Relaxed structures: InAs/In0.25Al0.625Ga0.125As0.3125Sb0.6875 on InP(001)

Each layer is strained to the substrate's lattice, and an alloy is one quasirandom cell.

Bulk In0.25Al0.625Ga0.125As0.3125Sb0.6875, strained in its (001) plane (10 Al, 5 As, 2 Ga, 4 In and 11 Sb atoms), relaxed in r2SCAN+rVV10:
32
Lattice="8.3226 0 0 0 8.3226 0 0 0 12.5952" pbc="T T T"
Ga 4.166 0.003 0.6
Al 4.244 4.154 0.661
In 0.035 8.238 0.666
In 8.234 4.225 0.759
Sb 6.156 0.073 2.267
As 6.103 4.085 2.253
Sb 2.194 4.18 2.342
Sb 2.202 8.308 2.338
Ga 6.178 2.183 3.808
In 6.175 6.142 3.84
Al 2.118 2.075 3.925
Al 2.141 6.253 3.955
Sb 8.267 2.151 5.41
Sb 4.197 2.067 5.542
Sb 0.042 6.178 5.516
Sb 4.118 6.278 5.642
Al 0 4.134 7.143
Al 4.158 4.159 7.12
Al 4.275 0.017 7.23
In 8.215 0.032 7.226
Sb 2.107 4.171 8.729
Sb 6.213 4.173 8.726
Sb 2.182 8.317 8.815
As 6.123 8.3 8.832
Al 6.092 1.998 10.227
Al 2.246 2.115 10.332
Al 6.195 6.312 10.309
Al 2.119 6.214 10.407
Sb 8.308 2.092 11.622
As 8.291 6.215 11.636
As 4.197 2.095 11.822
As 4.194 6.225 11.823

A superlattice of the two layers (13 Al, 30 As, 4 Ga, 31 In and 18 Sb atoms), relaxed in r2SCAN:
96
Lattice="8.3226 0 0 0 8.3226 0 0 0 37.8152" pbc="T T T"
In 8.298 0.04 0.755
In 4.172 0.065 0.847
In 0.008 4.132 0.802
In 4.147 4.111 0.892
As 2.048 0.038 2.359
As 6.262 0.018 2.386
As 2.051 4.132 2.418
As 6.264 4.152 2.393
In 6.247 6.246 3.946
In 2.068 6.263 3.926
In 2.062 2.067 3.993
In 6.253 2.084 3.975
As 4.163 2.078 5.531
As 0.002 6.248 5.517
As 4.153 6.248 5.501
As 8.314 2.079 5.558
In -0.001 4.174 7.098
In 4.159 4.17 7.087
In 4.162 8.316 7.094
In 8.32 8.313 7.102
As 2.08 4.164 8.661
As 6.241 4.165 8.662
As 2.079 8.319 8.661
As 6.242 8.318 8.662
In 2.072 2.079 10.227
In 6.253 2.077 10.229
In 2.075 6.242 10.231
In 6.251 6.244 10.233
As 0.003 2.074 11.817
As 4.162 2.07 11.777
As 0.002 6.245 11.813
As 4.163 6.248 11.778
In 4.172 4.16 13.322
In -0.001 4.163 13.383
In 0.012 8.317 13.401
In 4.156 8.318 13.352
As 2.117 4.173 14.906
As 6.216 4.16 14.924
As 6.221 8.317 14.935
As 2.11 8.305 14.961
In 2.137 2.104 16.475
In 6.197 2.08 16.493
In 2.14 6.212 16.529
In 6.199 6.236 16.501
As 0.015 2.114 17.955
As 8.319 6.192 18.001
As 4.158 2.093 18.147
As 4.185 6.22 18.191
In 0.036 0.009 19.45
Ga 4.162 0.013 19.497
Al 4.224 4.135 19.558
In 8.278 4.132 19.6
Sb 6.185 0.089 21.103
As 6.131 4.053 21.082
Sb 2.169 0.001 21.181
Sb 2.193 4.157 21.233
In 6.21 6.132 22.637
Ga 6.18 2.18 22.658
Al 2.119 2.058 22.797
Al 2.117 6.264 22.785
Sb 8.264 2.15 24.254
Sb 4.205 2.061 24.385
Sb 0.038 6.177 24.354
Sb 4.133 6.28 24.422
Al 4.161 4.174 25.92
Al 4.279 -0.001 26.035
Al 0.001 4.134 25.967
In 8.209 0.031 26.051
Sb 2.115 4.175 27.529
Sb 6.209 4.178 27.529
Sb 2.187 8.313 27.613
As 6.116 8.297 27.636
Al 6.087 1.998 29.014
Al 2.249 2.114 29.119
Al 6.192 6.314 29.098
Al 2.12 6.215 29.196
Sb 8.305 2.084 30.395
As 8.288 6.223 30.405
As 4.197 2.099 30.602
As 4.193 6.227 30.599
Ga 4.163 0.003 31.96
Al 4.25 4.159 32.022
In 0.037 8.232 32.037
In 8.217 4.231 32.101
Sb 6.148 0.068 33.623
As 6.106 4.105 33.615
Sb 2.179 4.19 33.657
Sb 2.209 8.304 33.697
Ga 6.182 2.187 35.142
Al 2.095 2.1 35.233
In 6.159 6.153 35.219
Al 2.141 6.233 35.292
Sb 8.268 2.112 36.721
Sb 4.173 2.112 36.808
Sb 0.054 6.225 36.842
Sb 4.085 6.23 36.996
